Relaxed structures from a DFT study of these cases:
- Ta in place of one Al atom in the top plane of the Al/Rh-terminated RhAl(110) surface
- Ta in place of one Al atom 2.2 Å below the Al/Rh-terminated RhAl(110) surface
- Ta in place of one Al atom 4.3 Å below the Al/Rh-terminated RhAl(110) surface

They can include metastable forms, forms that only their symmetry keeps from distorting, and reference structures, such as a clean host or a free molecule. Many lattices were held, and may come from another functional. Learned potentials proposed many of the starting structures, and made any amorphous part.

A slab (35 Al, 36 Rh and 1 Ta atoms), relaxed in rev-vdW-DF2 with the first 24 atoms held:
72
Lattice="8.9631 0 0 -2.9877 8.4505 0 0 0 24.1" pbc="T T F"
Rh 4.482 0 5.5
Al 1.992 0.704 5.5
Rh -0.498 1.408 5.5
Al 5.975 2.113 5.5
Rh 3.486 2.817 5.5
Al 0.996 3.521 5.5
Rh -1.494 4.225 5.5
Al 4.979 4.929 5.5
Rh 2.49 5.634 5.5
Al 0 6.338 5.5
Rh -2.49 7.042 5.5
Al 3.984 7.746 5.5
Al 0 0 7.613
Rh 6.473 0.704 7.613
Al 3.984 1.408 7.613
Rh 1.494 2.113 7.613
Al -0.996 2.817 7.613
Rh 5.477 3.521 7.613
Al 2.988 4.225 7.613
Rh 0.498 4.929 7.613
Al -1.992 5.634 7.613
Rh 4.482 6.338 7.613
Al 1.992 7.042 7.613
Rh -0.498 7.746 7.613
Rh 4.482 0.001 9.722
Al 1.992 0.704 9.715
Rh -0.498 1.408 9.728
Al 5.975 2.113 9.715
Rh 3.485 2.816 9.722
Al 0.995 3.519 9.71
Rh 7.466 4.223 9.724
Al 4.981 4.929 9.71
Rh 2.49 5.634 9.71
Al -0.002 6.339 9.71
Rh -2.487 7.044 9.724
Al 3.985 7.748 9.71
Al 0.003 0.001 11.846
Rh 6.466 0.698 11.828
Al 3.984 1.409 11.847
Rh 1.501 2.119 11.828
Al 7.964 2.816 11.846
Rh 5.465 3.52 11.828
Al 2.982 4.24 11.822
Rh 0.496 4.928 11.812
Al -1.992 5.634 11.843
Rh 4.483 6.339 11.812
Al 1.997 7.027 11.822
Rh -0.486 7.748 11.828
Rh 4.486 0.001 13.933
Rh -0.498 1.408 13.91
Rh 3.481 2.816 13.934
Rh 7.46 4.225 13.907
Rh 2.489 5.634 13.899
Rh -2.481 7.042 13.907
Al 1.971 0.697 13.969
Al 5.996 2.12 13.969
Al 0.983 3.538 13.97
Al 4.974 4.95 13.966
Al 0.004 6.318 13.966
Al 3.996 7.73 13.97
Rh 6.488 0.687 15.974
Rh 1.479 2.13 15.973
Rh 5.458 3.545 15.972
Rh 0.489 4.929 15.974
Rh 4.49 6.338 15.974
Rh -0.479 7.723 15.972
Ta 3.983 1.409 16.119
Al 7.942 2.837 16.189
Al -1.992 5.634 16.214
Al -2.963 8.431 16.189
Al 2.967 4.254 16.262
Al 2.011 7.014 16.262

A slab (35 Al, 36 Rh and 1 Ta atoms), relaxed in rev-vdW-DF2 with the first 24 atoms held:
72
Lattice="8.9631 0 0 -2.9877 8.4505 0 0 0 24.1" pbc="T T F"
Rh 4.482 0 5.5
Al 1.992 0.704 5.5
Rh -0.498 1.408 5.5
Al 5.975 2.113 5.5
Rh 3.486 2.817 5.5
Al 0.996 3.521 5.5
Rh -1.494 4.225 5.5
Al 4.979 4.929 5.5
Rh 2.49 5.634 5.5
Al 0 6.338 5.5
Rh -2.49 7.042 5.5
Al 3.984 7.746 5.5
Al 0 0 7.613
Rh 6.473 0.704 7.613
Al 3.984 1.408 7.613
Rh 1.494 2.113 7.613
Al -0.996 2.817 7.613
Rh 5.477 3.521 7.613
Al 2.988 4.225 7.613
Rh 0.498 4.929 7.613
Al -1.992 5.634 7.613
Rh 4.482 6.338 7.613
Al 1.992 7.042 7.613
Rh -0.498 7.746 7.613
Rh 4.479 0 9.725
Al 1.989 0.71 9.702
Rh 8.463 1.407 9.722
Al 5.975 2.113 9.712
Rh 3.488 2.818 9.722
Al 0.999 3.515 9.702
Rh -1.491 4.225 9.725
Al 4.98 4.931 9.714
Rh 2.489 5.633 9.725
Al 0 6.338 9.713
Rh -2.489 7.043 9.725
Al 3.983 7.745 9.714
Al 8.958 0.003 11.843
Rh 6.469 0.705 11.826
Al 3.981 1.413 11.841
Rh 1.494 2.113 11.817
Al -0.993 2.813 11.841
Rh 5.482 3.52 11.826
Al 2.993 4.222 11.842
Rh 0.504 4.918 11.819
Al 6.969 5.632 11.844
Rh 4.482 6.338 11.833
Al 1.994 7.044 11.844
Rh -0.504 7.757 11.819
Rh 4.482 0.019 13.923
Rh 8.458 1.405 13.905
Rh 3.493 2.82 13.905
Rh 7.469 4.206 13.923
Rh 2.511 5.625 13.923
Rh 6.453 7.051 13.923
Al 1.981 0.726 13.994
Al 5.975 2.112 13.985
Al 1.007 3.499 13.994
Al 5.001 4.919 13.991
Al 3.962 7.756 13.991
Ta 0 6.338 14.084
Rh 6.457 0.706 15.979
Rh 1.494 2.113 15.994
Rh 5.494 3.52 15.979
Rh 4.482 6.338 15.974
Rh 0.516 4.893 16.067
Rh -0.516 7.783 16.067
Al 8.928 0.018 16.21
Al 3.993 1.443 16.218
Al 7.958 2.782 16.218
Al 3.023 4.207 16.21
Al 6.955 5.629 16.264
Al 2.008 7.046 16.264

A slab (35 Al, 36 Rh and 1 Ta atoms), relaxed in rev-vdW-DF2 with the first 24 atoms held:
72
Lattice="8.9631 0 0 -2.9877 8.4505 0 0 0 24.1" pbc="T T F"
Rh 4.482 0 5.5
Al 1.992 0.704 5.5
Rh -0.498 1.408 5.5
Al 5.975 2.113 5.5
Rh 3.486 2.817 5.5
Al 0.996 3.521 5.5
Rh -1.494 4.225 5.5
Al 4.979 4.929 5.5
Rh 2.49 5.634 5.5
Al 0 6.338 5.5
Rh -2.49 7.042 5.5
Al 3.984 7.746 5.5
Al 0 0 7.613
Rh 6.473 0.704 7.613
Al 3.984 1.408 7.613
Rh 1.494 2.113 7.613
Al -0.996 2.817 7.613
Rh 5.477 3.521 7.613
Al 2.988 4.225 7.613
Rh 0.498 4.929 7.613
Al -1.992 5.634 7.613
Rh 4.482 6.338 7.613
Al 1.992 7.042 7.613
Rh -0.498 7.746 7.613
Rh 4.482 0 9.727
Al 1.99 0.696 9.714
Rh -0.494 1.407 9.733
Al 5.986 2.109 9.715
Rh 3.492 2.805 9.723
Al 0.983 3.516 9.706
Rh -1.494 4.225 9.739
Al 4.992 4.934 9.706
Rh 2.483 5.646 9.723
Al -0.01 6.342 9.715
Rh 6.47 7.043 9.733
Al 3.985 7.754 9.714
Rh 6.481 0.708 11.838
Rh 1.493 2.09 11.846
Rh 5.499 3.509 11.845
Rh 0.476 4.942 11.845
Rh 4.483 6.361 11.846
Rh -0.505 7.743 11.838
Al 0 0 11.861
Al 3.996 1.38 11.869
Al -0.977 2.807 11.863
Ta 2.988 4.225 11.895
Al 6.953 5.643 11.863
Al 1.98 7.07 11.869
Rh 4.482 0 13.937
Rh -0.492 1.406 13.924
Rh -1.494 4.225 13.918
Rh 6.468 7.045 13.924
Al 1.991 0.691 14.02
Al 5.991 2.105 14.019
Rh 3.498 2.795 13.967
Al 0.98 3.514 14.04
Al 4.996 4.937 14.04
Rh 2.478 5.656 13.967
Al -0.015 6.346 14.019
Al 3.985 7.759 14.02
Rh 6.477 0.706 16.008
Rh 1.505 2.108 16.009
Rh 5.48 3.514 16.009
Rh 0.496 4.937 16.009
Rh 4.471 6.343 16.01
Rh -0.501 7.745 16.009
Al 0.001 0 16.216
Al -0.99 2.814 16.211
Al 2.988 4.225 16.249
Al 6.967 5.637 16.211
Al 3.995 1.382 16.269
Al 1.982 7.069 16.269
